Relaxed surfaces of SbTe2 (C2/m)

Miller indices refer to the conventional cell with roughly a = 15.8 Å, b = 4.3 Å, c = 6.4 Å, beta = 112.3°. A slab's termination, or an adsorbate's site, needn't be the most stable one. Unless it was free, the lattice is the bulk crystal's, which may come from another functional.

A (10-1) slab (10 Sb and 20 Te atoms), relaxed in r2SCAN+D4:
30
Lattice="4.3445 0 0 0 14.7381 0 0 0 30.2901" pbc="T T F"
Te 0 10.821 7.204
Sb 2.172 12.884 8.157
Te 0 0.183 9.037
Te 2.172 7.646 9.086
Sb 0 9.681 9.751
Te 2.172 3.269 10.215
Te 2.172 11.717 10.665
Sb 0 5.268 11.161
Te 0 0.009 11.828
Te 2.172 7.311 11.982
Sb 2.172 2.042 12.726
Te 0 10.414 13.411
Te 0 4.057 13.696
Sb 2.172 12.477 14.445
Te 2.172 7.047 15.104
Te 0 14.473 15.186
Sb 0 9.044 15.845
Te 2.172 2.725 16.594
Te 2.172 11.106 16.879
Sb 0 4.74 17.564
Te 0 14.209 18.308
Te 2.172 6.773 18.462
Sb 2.172 1.514 19.129
Te 0 9.804 19.626
Te 0 3.513 20.076
Sb 2.172 11.839 20.539
Te 0 13.874 21.204
Te 2.172 6.6 21.253
Sb 0 8.636 22.133
Te 2.172 10.7 23.086

A (10-1) slab (14 Sb and 28 Te atoms), relaxed in r2SCAN+D4:
42
Lattice="4.3445 0 0 0 14.7381 0 0 0 36.5993" pbc="T T F"
Te 0 10.809 7.241
Sb 2.172 12.867 8.156
Te 0 0.169 9.07
Te 2.172 7.681 9.122
Sb 0 9.716 9.811
Te 2.172 3.317 10.225
Te 2.172 11.747 10.678
Sb 0 5.311 11.14
Te 0 0.089 11.825
Te 2.172 7.347 11.968
Sb 2.172 2.122 12.745
Te 0 10.543 13.492
Te 0 4.131 13.685
Sb 2.172 12.571 14.461
Te 2.172 7.23 15.208
Te 0 14.579 15.339
Sb 0 9.222 15.961
Te 2.172 2.88 16.579
Te 2.172 11.286 16.933
Sb 0 4.895 17.495
Te 0 14.371 18.209
Te 2.172 6.915 18.39
Sb 2.172 1.652 19.104
Te 0 9.999 19.666
Te 0 3.668 20.02
Sb 2.172 12.064 20.638
Te 2.172 6.706 21.261
Te 0 14.055 21.391
Sb 0 8.714 22.138
Te 2.172 2.416 22.915
Te 2.172 10.742 23.107
Sb 0 4.425 23.855
Te 0 13.939 24.631
Te 2.172 6.459 24.774
Sb 2.172 1.237 25.459
Te 0 9.538 25.921
Te 0 3.231 26.374
Sb 2.172 11.569 26.788
Te 2.172 6.378 27.529
Te 0 13.604 27.477
Sb 0 8.419 28.443
Te 2.172 10.476 29.359

A (51-1) slab (10 Sb and 20 Te atoms), relaxed in r2SCAN+D4:
30
Lattice="7.6638 0 0 -0.8679 10.3784 0 0 0 25.7566" pbc="T T F"
Te 6.608 5.877 7.519
Te -0.659 10.149 7.719
Sb 1.173 7.44 8.133
Te 3.033 5.145 8.167
Sb 0.952 3.343 8.265
Te 2.627 0.925 8.461
Te 5.32 2.151 9.763
Te 4.117 8.288 9.986
Sb 5.824 5.943 10.362
Sb 6.1 10.205 10.489
Te 0.426 7.578 10.888
Te 0.282 3.465 11.051
Te 2.491 0.419 12.178
Te 2.635 4.618 12.17
Sb 4.47 2.358 12.586
Sb 3.645 8.311 13.171
Te 5.48 6.051 13.586
Te 5.625 10.25 13.579
Te 0.17 7.204 14.706
Te 0.026 3.091 14.868
Sb 2.016 0.464 15.268
Sb 2.292 4.726 15.395
Te 3.998 2.381 15.771
Te 2.795 8.518 15.994
Te 5.488 9.744 17.295
Sb -0.5 7.326 17.492
Sb 6.942 3.229 17.624
Te 5.082 5.524 17.589
Te 1.111 0.52 18.038
Te 1.507 4.792 18.238

A (51-1) slab (14 Sb and 28 Te atoms), relaxed in r2SCAN+D4:
42
Lattice="7.6638 0 0 -0.8679 10.3784 0 0 0 30.8355" pbc="T T F"
Te 6.556 6.017 7.448
Te -0.655 10.14 7.515
Te 2.573 1.076 8.096
Sb 0.89 3.421 8.14
Sb 1.17 7.491 8.061
Te 3.003 5.183 8.17
Te 5.36 2.152 9.916
Te 4.137 8.407 10.029
Sb 5.83 6.021 10.353
Sb 6.27 10.208 10.392
Te 0.482 7.596 10.832
Te 0.177 3.424 10.927
Te 2.772 4.607 12.238
Te 2.554 0.42 12.553
Sb 4.591 2.306 12.877
Sb 3.548 8.466 13.169
Te 5.507 6.025 13.493
Te 5.666 10.235 13.467
Te 0.177 7.129 14.662
Te 0.065 2.911 14.928
Sb 2.127 4.783 15.204
Sb 1.931 0.552 15.631
Te 3.993 2.423 15.907
Te 3.013 8.584 16.174
Te 5.347 9.688 17.342
Te 5.187 5.478 17.368
Sb -0.358 7.247 17.667
Sb 7.13 3.028 17.958
Te 1.504 4.914 18.283
Te 1.285 0.728 18.598
Te 3.881 1.911 19.908
Te 2.707 8.117 20.004
Sb 4.584 5.505 20.443
Sb 5.024 9.692 20.483
Te 6.717 7.306 20.807
Te 6.361 3.182 20.92
Te 1.055 0.151 22.665
Sb 3.167 1.914 22.695
Te 1.485 4.258 22.74
Sb 2.019 8.222 22.775
Te 3.845 5.573 23.32
Te 4.297 9.696 23.387

A (310) slab (10 Sb and 20 Te atoms), relaxed in r2SCAN+D4:
30
Lattice="6.3135 0 0 -2.8827 9.8334 0 0 0 28.3261" pbc="T T F"
Te -0.156 3.076 7.094
Te 1.44 6.834 7.453
Sb 0.551 0.339 7.648
Te -1.282 6.901 7.739
Sb 2.25 4.094 7.981
Te 3.234 0.943 8.133
Te -0.034 0.277 10.445
Sb -2.03 6.935 10.586
Te 1.728 4.079 10.819
Te 5.064 4.104 10.933
Sb 2.603 1.004 11.096
Te 0.476 7.91 11.382
Te 3.438 7.143 13.726
Te 1.66 1.141 14.045
Sb 4.262 4.25 13.978
Te 5.202 1.251 14.281
Sb -0.283 7.975 14.348
Te 0.541 5.083 14.6
Te 3.503 4.316 16.944
Sb 4.258 1.388 17.23
Te -1.085 8.121 17.394
Te 2.251 8.146 17.508
Sb -0.304 5.29 17.74
Te 0.582 2.115 17.881
Te 3.628 1.449 20.193
Sb 1.729 8.131 20.345
Te -1.053 5.324 20.587
Sb -0.003 2.053 20.678
Te 2.539 5.391 20.873
Te -2.179 9.15 21.232

A (001) slab (6 Sb and 12 Te atoms), relaxed in r2SCAN+D4:
18
Lattice="4.3445 0 0 2.1722 7.9081 0 0 0 28.8408" pbc="T T F"
Te 2.176 4.072 7.108
Sb 4.347 6.308 7.189
Te 4.346 0.609 7.303
Te 4.35 1.714 9.815
Sb 2.176 3.932 9.883
Te 4.348 6.142 9.948
Sb 2.173 0.663 13.04
Te 2.173 6.375 13.014
Te 4.343 2.885 13.16
Te 4.346 4.02 15.681
Te 2.171 0.529 15.827
Sb 2.172 6.241 15.801
Te 4.341 0.762 18.892
Sb 2.168 2.972 18.958
Te 4.339 5.19 19.026
Te 4.342 6.295 21.538
Sb 4.342 0.596 21.651
Te 2.168 2.832 21.733

A (510) slab (20 Sb and 40 Te atoms), relaxed in r2SCAN+D4:
60
Lattice="6.3135 0 0 0.548 26.2444 0 0 0 26.594" pbc="T T F"
Te 4.309 9.337 7.024
Te 1.874 8.183 7.178
Sb 0.924 11.492 8.041
Sb 4.464 24.727 8.025
Te 3.74 11.833 8.205
Te 0.403 14.261 8.316
Te 3.212 1.192 8.374
Te 0.876 24.954 8.486
Sb 5.706 1.946 9.371
Sb 2.809 14.951 9.527
Te 5.11 4.687 9.56
Te 2.06 4.672 9.688
Te 2.409 17.719 9.731
Te 5.654 17.671 9.867
Sb 1.339 7.496 10.031
Sb 4.856 20.516 10.266
Te 0.45 10.615 10.697
Te 4.005 23.731 10.655
Te 3.878 8.23 10.946
Te 1.11 21.37 10.943
Sb 6.67 24.347 11.377
Sb 3.08 10.989 11.629
Te 5.28 1.043 12.103
Te 2.197 1.095 12.196
Te 2.274 14.159 12.201
Te 5.551 14.188 12.252
Sb 1.335 4.207 12.567
Sb 4.795 17.004 12.663
Te 4.026 20.193 12.942
Te 0.576 6.994 13.129
Te 3.951 4.679 13.465
Te 1.049 17.724 13.652
Sb 6.593 20.914 13.931
Sb 3.192 7.466 14.027
Te 5.837 23.73 14.342
Te 2.33 10.578 14.398
Te 2.801 23.758 14.394
Te 5.56 10.63 14.491
Sb 1.447 0.684 14.965
Sb 4.718 13.57 15.217
Te 0.649 3.443 15.648
Te 3.965 16.547 15.651
Te 4.076 1.058 15.897
Te 1.07 14.187 15.939
Sb 6.532 17.402 16.328
Sb 3.187 4.177 16.563
Te 5.734 20.246 16.727
Te 2.466 7.001 16.906
Te 2.666 20.198 16.863
Te 5.73 6.986 17.034
Sb 2.266 22.966 17.067
Sb 5.135 9.727 17.223
Te 4.199 12.964 18.109
Te 1.315 10.481 18.22
Te 4.672 23.656 18.278
Te 1.335 26.084 18.389
Sb 3.603 0.181 18.553
Sb 0.611 13.191 18.569
Te 2.652 3.49 19.416
Te 0.218 2.336 19.57

A (510) slab (20 Sb and 40 Te atoms), relaxed in r2SCAN+D4:
60
Lattice="6.3135 0 0 0.548 26.2444 0 0 0 26.594" pbc="T T F"
Te 4.193 9.235 7.061
Te 1.701 8.179 7.198
Sb 0.827 11.46 8.068
Sb 4.405 24.677 8.062
Te 3.735 11.758 8.206
Te 0.398 14.259 8.316
Te 3.155 1.15 8.354
Te 0.814 24.967 8.512
Sb 5.645 1.913 9.349
Te 4.978 4.662 9.44
Sb 2.811 14.953 9.489
Te 2.001 4.675 9.699
Te 2.363 17.732 9.657
Te 5.663 17.698 9.87
Sb 1.258 7.513 10.052
Sb 4.816 20.543 10.303
Te 0.447 10.633 10.747
Te 3.961 23.734 10.716
Te 3.833 8.217 10.92
Te 1.077 21.402 10.956
Sb 6.632 24.378 11.42
Sb 3.121 10.992 11.578
Te 5.207 1.07 12.092
Te 2.155 1.089 12.215
Te 2.286 14.171 12.178
Te 5.589 14.177 12.228
Sb 1.326 4.185 12.608
Sb 4.797 16.979 12.66
Te 4.019 20.179 12.98
Te 0.565 6.987 13.189
Te 3.962 4.686 13.405
Te 1.056 17.738 13.614
Sb 6.591 20.938 13.934
Sb 3.201 7.488 13.986
Te 2.372 10.584 14.379
Te 2.789 23.746 14.416
Te 5.799 23.74 14.366
Te 5.633 10.603 14.502
Sb 1.406 0.681 15.016
Sb 4.756 13.539 15.174
Te 3.998 16.515 15.638
Te 0.693 3.455 15.674
Te 4.08 1.04 15.847
Te 1.114 14.183 15.878
Sb 6.573 17.374 16.291
Sb 3.269 4.16 16.542
Te 5.725 20.22 16.724
Te 2.525 6.998 16.895
Te 2.712 20.186 16.937
Sb 2.264 22.964 17.105
Te 5.863 7.011 17.154
Sb 5.196 9.76 17.245
Te 4.261 12.95 18.082
Te 1.371 10.523 18.241
Te 4.677 23.658 18.278
Te 1.34 26.159 18.388
Sb 3.699 0.213 18.526
Sb 0.67 13.24 18.532
Te 2.826 3.494 19.396
Te 0.333 2.438 19.533

A (31-1) slab (10 Sb and 20 Te atoms), relaxed in r2SCAN+D4 with the first 10 atoms held:
30
Lattice="7.6638 0 0 1.5949 8.2567 0 0 0 28.5173" pbc="T T F"
Sb 3.274 0.343 11.588
Te 1.28 2.717 11.801
Te 4.197 3.758 13.524
Sb 2.202 6.132 13.738
Te 6.373 0.292 14.004
Te 4.304 7.801 14.513
Sb 0.812 1.962 14.78
Te 6.481 4.335 14.993
Te 1.734 5.377 16.716
Sb 7.403 7.751 16.93
Te 1.576 0.462 7.218
Te 5.205 5.27 7.622
Sb 7.372 2.554 7.669
Te 1.62 4.5 8.022
Sb 7.414 6.673 8.584
Te 3.784 1.09 8.696
Te 6.648 2.044 10.414
Sb 4.475 4.529 10.362
Te 2.759 6.924 10.816
Te 6.701 6.052 11.292
Te 3.977 2.041 17.225
Te 0.255 1.17 17.701
Te 4.029 6.049 18.103
Sb 6.203 3.565 18.156
Te 6.894 7.004 19.821
Sb 3.264 1.42 19.933
Te 1.393 3.593 20.496
Sb 3.305 5.539 20.849
Te 5.473 2.823 20.895
Te 9.101 7.632 21.3

A (51-2) slab (10 Sb and 20 Te atoms), relaxed in r2SCAN+D4:
30
Lattice="8.4093 0 0 -0.3313 10.7353 0 0 0 24.9253" pbc="T T F"
Te 3.449 0.059 7.14
Sb 1.011 8.539 7.926
Te 7.754 0.902 8.137
Sb 4.976 9.328 8.572
Te 7.399 6.37 8.697
Te 3.133 7.059 8.852
Te 4.775 3.664 9.248
Sb 2.711 1.461 9.834
Te 0.391 4.555 10.221
Te 0.201 9.987 10.259
Sb 6.863 2.31 10.526
Te 4.367 10.602 11.059
Te 5.909 7.2 11.636
Sb 3.858 4.867 11.919
Te 1.451 8.085 12.429
Te 1.915 2.568 12.496
Sb 7.918 5.785 13.006
Te 5.867 3.453 13.289
Te 7.409 0.05 13.866
Sb 4.913 8.342 14.399
Te 3.166 0.666 14.667
Te 2.976 6.097 14.704
Sb 0.656 9.192 15.091
Te 7.001 6.989 15.678
Te 0.234 3.594 16.074
Te 4.377 4.283 16.229
Sb 6.8 1.325 16.353
Te 4.022 9.751 16.788
Sb 2.355 2.114 16.999
Te -0.082 10.594 17.785

A (210) slab (12 Sb and 24 Te atoms), relaxed in r2SCAN+D4:
36
Lattice="6.3135 0 0 0.548 17.1 0 0 0 25.247" pbc="T T F"
Sb 4.225 8.175 7.416
Te 6.61 9.504 7.498
Te 5.159 5.375 8
Te 0.05 1.551 8.181
Te 1.408 5.726 8.647
Sb 2.538 2.4 9.058
Sb 1.255 15.982 9.074
Te 3.935 16.758 9.366
Te 2.286 12.848 9.883
Te 5.34 12.864 9.915
Te 3.501 8.938 10.017
Sb 6.067 10.134 10.307
Sb 4.4 5.749 11.104
Te 0.603 6.838 11.466
Te 1.897 2.99 11.795
Te 5.144 3.035 11.799
Te 0.593 16.338 11.825
Sb 1.335 13.41 12.486
Sb 2.644 0.099 12.761
Te 5.148 10.473 13.448
Te 3.933 14.271 13.422
Te 2.081 10.518 13.452
Te 3.376 6.671 13.781
Sb 5.892 7.759 14.143
Sb 4.226 3.375 14.94
Te 0.478 4.571 15.23
Te 4.952 0.645 15.332
Te 1.693 0.661 15.364
Te 0.592 13.851 15.881
Sb 1.441 11.109 16.189
Sb 3.272 14.626 16.173
Te 2.57 7.782 16.6
Te 3.929 11.958 17.066
Te 5.133 8.134 17.247
Te 3.683 4.004 17.749
Sb 6.067 5.333 17.831

A (210) slab (12 Sb and 24 Te atoms), relaxed in r2SCAN+D4:
36
Lattice="6.3135 0 0 0.548 17.1 0 0 0 25.247" pbc="T T F"
Sb 4.369 8.101 7.371
Te 0.438 9.454 7.532
Te 5.313 5.368 7.9
Te 0.1 1.586 8.185
Te 1.578 5.633 8.661
Sb 2.565 2.464 9.1
Sb 1.294 16.024 9.071
Te 3.957 16.771 9.435
Te 2.352 12.84 9.879
Te 5.326 12.821 9.859
Te 3.566 8.883 9.96
Sb 6.112 10.099 10.299
Sb 4.387 5.785 11.06
Te 0.599 6.861 11.549
Te 1.825 2.987 11.833
Te 5.167 3.06 11.821
Te 0.59 16.322 11.827
Sb 1.366 13.395 12.495
Sb 2.612 0.114 12.752
Te 5.125 10.449 13.426
Te 2.154 10.522 13.414
Te 3.937 14.287 13.42
Te 3.38 6.647 13.698
Sb 5.905 7.723 14.187
Sb 4.18 3.41 14.948
Te 0.412 4.626 15.287
Te 1.627 0.669 15.368
Te 4.967 0.688 15.388
Te 0.569 13.837 15.812
Sb 1.414 11.045 16.147
Sb 3.233 14.584 16.176
Te 2.4 7.876 16.586
Te 3.879 11.922 17.062
Te 4.98 8.141 17.347
Te 3.541 4.055 17.715
Sb 5.923 5.408 17.876

A (311) slab (10 Sb and 20 Te atoms), relaxed in r2SCAN+D4:
30
Lattice="7.6638 0 0 1.3194 10.1619 0 0 0 26.7135" pbc="T T F"
Te 7.727 3.029 7.052
Sb 7.041 0.282 7.514
Te 7.931 6.984 7.622
Te 2.584 5.863 8.54
Sb 1.939 3.113 9.042
Te 2.847 9.898 9.169
Te 5.251 0.565 9.742
Sb 6.081 7.449 9.82
Te 5.532 4.542 10.227
Te 7.83 3.454 11.323
Sb 7.4 0.22 11.518
Te 8.084 7.458 11.772
Te 4.057 8.185 12.309
Sb 3.544 5.227 12.594
Te 3.025 2.135 12.934
Te 5.366 0.925 13.779
Sb 6.166 7.995 14.119
Te 5.653 5.037 14.405
Te 1.626 5.764 14.941
Sb 0.991 2.84 15.195
Te 1.88 9.768 15.39
Te 4.178 8.68 16.487
Sb 3.629 5.772 16.893
Te 3.139 2.495 16.971
Te 6.863 3.324 17.545
Sb 7.772 10.108 17.671
Te 7.126 7.358 18.174
Te 1.779 6.238 19.092
Sb 1.35 2.778 19.2
Te 0.664 0.03 19.661

A (31-3) slab (12 Sb and 24 Te atoms), relaxed in r2SCAN+D4:
36
Lattice="10.2472 0 0 -0.1826 10.4131 0 0 0 26.2432" pbc="T T F"
Te 9.576 9.605 7.188
Te 5.631 10.257 7.296
Sb 2.11 10.147 7.363
Sb 5.66 2.27 8.945
Te 2.271 2.117 8.966
Te 8.571 2.632 9.172
Te 2.56 8.221 9.258
Sb 5.375 8.742 9.614
Te 8.843 8.871 9.701
Te 5.049 4.754 10.957
Sb 8.01 5.203 11.088
Te 0.993 5.386 11.149
Te 5.481 0.69 11.232
Sb 8.825 0.892 11.324
Te 1.505 1.292 11.46
Sb 0.816 7.84 12.717
Te 7.782 7.684 12.756
Te 3.757 8.185 12.951
Te 8.281 3.54 13.293
Sb 0.975 3.885 13.526
Te 4.257 4.042 13.488
Te 0.468 0.02 14.784
Sb 3.396 0.42 14.919
Te 6.74 0.622 15.011
Te 0.798 6.339 15.094
Sb 4.028 6.522 15.155
Te 6.989 6.971 15.286
Te 3.196 2.854 16.542
Sb 6.663 2.983 16.63
Te 9.478 3.504 16.985
Te 3.467 9.093 17.071
Sb 6.378 9.456 17.298
Te 9.767 9.608 17.277
Te 6.408 1.468 18.948
Sb 9.928 1.579 18.88
Te 2.462 2.12 19.056

A (42-1) slab (12 Sb and 24 Te atoms), relaxed in r2SCAN+D4:
36
Lattice="8.4093 0 0 4.3801 12.7311 0 0 0 25.0722" pbc="T T F"
Te 3.361 0.946 7.01
Sb 9.891 12.156 7.648
Te 6.051 3.812 8.143
Te 7.52 1.563 8.246
Te 1.899 4.401 8.351
Sb 8.253 6.248 8.531
Te 10.304 8.403 8.909
Sb 3.755 6.38 9.341
Te 4.883 11.341 9.454
Sb 2.485 0.701 9.851
Te 6.044 8.906 10.166
Te 9.022 11.655 10.297
Te 4.799 3.11 10.956
Sb 6.798 1.193 11.305
Te 7.535 6.036 11.27
Te 8.89 3.084 12.121
Te 3.246 6.121 12.126
Sb 9.567 8.028 12.1
Te 11.788 10.285 12.946
Te 1.764 0.592 12.952
Sb 5.466 8.379 12.972
Sb 3.856 2.483 13.767
Te 7.499 10.37 13.802
Te 5.855 0.566 14.116
Te 6.012 4.752 14.775
Te 8.99 7.5 14.906
Sb 8.168 2.975 15.221
Te 10.151 5.066 15.618
Sb 11.279 10.026 15.731
Te 4.73 8.003 16.163
Sb 6.781 10.159 16.542
Te 4.725 12.006 16.721
Te 3.134 2.113 16.826
Te 8.983 12.594 16.929
Sb 5.143 4.251 17.424
Te 7.292 2.729 18.062

A (42-1) slab (18 Sb and 36 Te atoms), relaxed in r2SCAN+D4:
54
Lattice="8.4093 0 0 4.3801 12.7311 0 0 0 30.7322" pbc="T T F"
Te 3.345 0.867 7.044
Sb 9.864 12.061 7.728
Te 7.541 1.382 8.076
Te 6.028 3.66 8.315
Te 1.901 4.361 8.469
Sb 8.241 6.206 8.647
Te 10.274 8.367 9.045
Te 4.888 11.243 9.336
Sb 3.75 6.336 9.497
Sb 2.4 0.609 9.836
Te 6.066 8.824 10.169
Te 9.005 11.688 10.422
Te 4.843 3.078 10.789
Te 7.454 6.032 11.344
Sb 6.893 1.178 11.423
Te 8.937 3.141 12.118
Sb 9.513 8.154 12.077
Te 3.148 6.189 12.28
Te 11.646 10.306 12.811
Te 1.722 0.607 13.035
Sb 5.309 8.45 13.016
Te 7.297 10.543 13.95
Te 5.873 0.751 14.106
Sb 3.847 2.696 14.081
Te 5.927 4.859 14.692
Sb 7.968 2.976 15.035
Te 8.762 7.633 14.969
Sb 10.763 9.821 15.697
Te 9.97 5.165 15.764
Te 4.395 7.939 16.04
Te 4.449 12.047 16.626
Sb 6.476 10.102 16.651
Te 3.025 2.255 16.782
Sb 5.013 4.347 17.716
Te 8.601 12.19 17.698
Te 7.086 2.492 17.921
Te 7.175 6.608 18.452
Te 9.795 9.656 18.614
Sb 9.219 4.644 18.655
Sb 11.838 11.62 19.309
Te 2.869 6.765 19.388
Te 5.48 9.72 19.943
Te 1.318 1.109 20.31
Te 4.256 3.974 20.563
Sb 7.923 12.188 20.896
Sb 6.572 6.462 21.235
Te 5.434 1.554 21.397
Te 8.458 4.431 21.687
Sb 10.491 6.591 22.085
Te 8.422 8.436 22.263
Te 4.295 9.137 22.417
Te 11.191 11.415 22.656
Sb 0.459 0.736 23.004
Te 6.978 11.93 23.688
